Relaxed crystal structures

LiVF4 (P21/c), relaxed in r2SCAN+U:
{"group": "P2_1/c", "cell": {"a": 5.477, "b": 4.655, "c": 5.582, "beta": 113.74}, "sites": [["Li", "2a", 0, 0, 0], ["V", "2d", 0.5, 0, 0.5], ["F", "4e", 0.1669, 0.1872, 0.3616], ["F", "4e", 0.3571, 0.7048, 0.6529]]}

VSiF6 (R-3), relaxed in r2SCAN+U:
{"group": "R-3", "cell": {"a": 4.931, "c": 13.127}, "sites": [["V", "3a", 0, 0, 0], ["Si", "3b", 0, 0, 0.5], ["F", "18f", 0.3063, 0.374, 0.0923]]}

LiAlVF6 (P-31c), relaxed in r2SCAN+U:
{"group": "P-31c", "cell": {"a": 4.905, "c": 8.943}, "sites": [["V", "2b", 0, 0, 0], ["Li", "2c", "1/3", "2/3", 0.25], ["Al", "2d", "2/3", "1/3", 0.25], ["F", "12i", 0.3637, 0.0271, 0.1363]]}

VSiF6 (P-31c), relaxed in r2SCAN+U:
{"group": "P-31c", "cell": {"a": 4.807, "c": 8.816}, "sites": [["V", "2b", 0, 0, 0], ["Si", "2d", "2/3", "1/3", 0.25], ["F", "12i", 0.3772, 0.049, 0.1387]]}

LiAlVF6 (P42nm), relaxed in r2SCAN+U:
{"group": "P4_2nm", "cell": {"a": 4.611, "c": 8.961}, "sites": [["Li", "2a", 0, 0, 0], ["V", "2a", 0, 0, 0.3298], ["Al", "2a", 0, 0, 0.6664], ["F", "4c", 0.3092, 0.3092, 0.0185], ["F", "4c", 0.316, 0.316, 0.3175], ["F", "4c", 0.2789, 0.2789, 0.6624]]}

LiAlVF6 (P312), relaxed in r2SCAN+U:
{"group": "P312", "cell": {"a": 4.91, "c": 4.352}, "sites": [["Al", "1a", 0, 0, 0], ["Li", "1d", "1/3", "2/3", 0.5], ["V", "1f", "2/3", "1/3", 0.5], ["F", "6l", 0.301, 0.9921, 0.2384]]}

LiAlVF6 (P-31c), relaxed in r2SCAN+U:
{"group": "P-31c", "cell": {"a": 4.903, "c": 8.682}, "sites": [["Al", "2b", 0, 0, 0], ["Li", "2c", "1/3", "2/3", 0.25], ["V", "2d", "2/3", "1/3", 0.25], ["F", "12i", 0.2995, 0.9882, 0.1194]]}
